Relaxed structures from a DFT study of gaseous AlCl2(NSi2H6); name: dichloro(disilylamido)aluminium

They can include metastable forms and fragments. An ion may have rearranged or come apart. Learned potentials proposed many of the starting structures.

The neutral form of AlCl2(NSi2H6) (1 Al, 2 Cl, 6 H, 1 N and 2 Si atoms, singlet), relaxed in ωB97X-D3(BJ):
12
pbc="F F F"
Al -1.584 1.032 0.128
Cl -2.927 0.457 1.606
Cl -2.04 2.652 -1.083
Si 1.153 0.423 -1.176
N -0.101 0.095 -0.02
Si 0.163 -1.258 1.047
H 1.35 -0.74 -2.076
H 0.769 1.607 -1.978
H 2.438 0.693 -0.484
H 1.47 -1.86 0.68
H -0.901 -2.277 0.893
H 0.21 -0.824 2.463

The cation of AlCl2(NSi2H6) (1 Al, 2 Cl, 6 H, 1 N and 2 Si atoms, charge +1, doublet), relaxed in ωB97X-D3(BJ):
12
pbc="F F F"
Al -1.526 1.219 0.316
Cl -3.169 0.243 1.022
Cl -1.08 3.155 -0.135
Si 1.001 0.301 -1.419
N -0.075 0.058 0.012
Si 0.25 -1.302 1.157
H 1.56 -1.022 -1.746
H 0.159 0.895 -2.472
H 1.995 1.242 -0.855
H 1.695 -1.579 1.071
H -0.596 -2.365 0.571
H -0.213 -0.844 2.479

The anion of AlCl2(NSi2H6) (1 Al, 2 Cl, 6 H, 1 N and 2 Si atoms, charge -1, doublet), relaxed in ωB97X-D3(BJ):
12
pbc="F F F"
Al -1.362 1.457 0.354
Cl -2.737 0.458 1.749
Cl -2.363 1.671 -1.593
Si 1.174 0.543 -1.09
N 0.026 0.243 0.132
Si 0.092 -1.211 1.022
H 1.061 -0.368 -2.269
H 1.049 1.936 -1.595
H 2.58 0.379 -0.603
H 1.353 -1.936 0.656
H -1.017 -2.162 0.741
H 0.143 -1.01 2.496

The neutral form of AlCl(NSi2H6) (1 Al, 1 Cl, 6 H, 1 N and 2 Si atoms, doublet), relaxed in ωB97X-D3(BJ):
11
pbc="F F F"
Al -0.52 1.518 1.533
Cl -0.045 3.444 0.81
Si 0.545 0.509 -1.187
N -0.147 0.19 0.384
Si -0.447 -1.479 0.759
H 0.716 -0.803 -1.865
H -0.345 1.362 -2.01
H 1.869 1.166 -1.075
H 0.805 -2.275 0.728
H -1.028 -1.548 2.125
H -1.403 -2.085 -0.202

The cation of AlCl(NSi2H6) (1 Al, 1 Cl, 6 H, 1 N and 2 Si atoms, charge +1, singlet), relaxed in ωB97X-D3(BJ):
11
pbc="F F F"
Al -0.109 1.063 1.407
Cl -0.016 2.694 2.588
Si 0.591 0.432 -1.728
N 0.063 0.144 -0.06
Si -0.526 -1.283 0.702
H 1.824 -0.349 -1.953
H -0.499 -0.022 -2.615
H 0.83 1.885 -1.835
H 0.437 -2.346 1.023
H -0.715 -0.48 2.112
H -1.88 -1.738 0.359

The anion of AlCl(NSi2H6) (1 Al, 1 Cl, 6 H, 1 N and 2 Si atoms, charge -1, singlet), relaxed in ωB97X-D3(BJ):
11
pbc="F F F"
Al 2.096 0.248 1.139
Cl 1.352 -1.097 2.849
Si -0.898 -0.778 0.626
N 0.471 0.131 0.129
Si 0.322 0.957 -1.355
H -1.538 -0.313 1.885
H -1.962 -0.625 -0.428
H -0.673 -2.244 0.73
H -0.792 1.958 -1.379
H 0.052 0.058 -2.522
H 1.571 1.704 -1.675
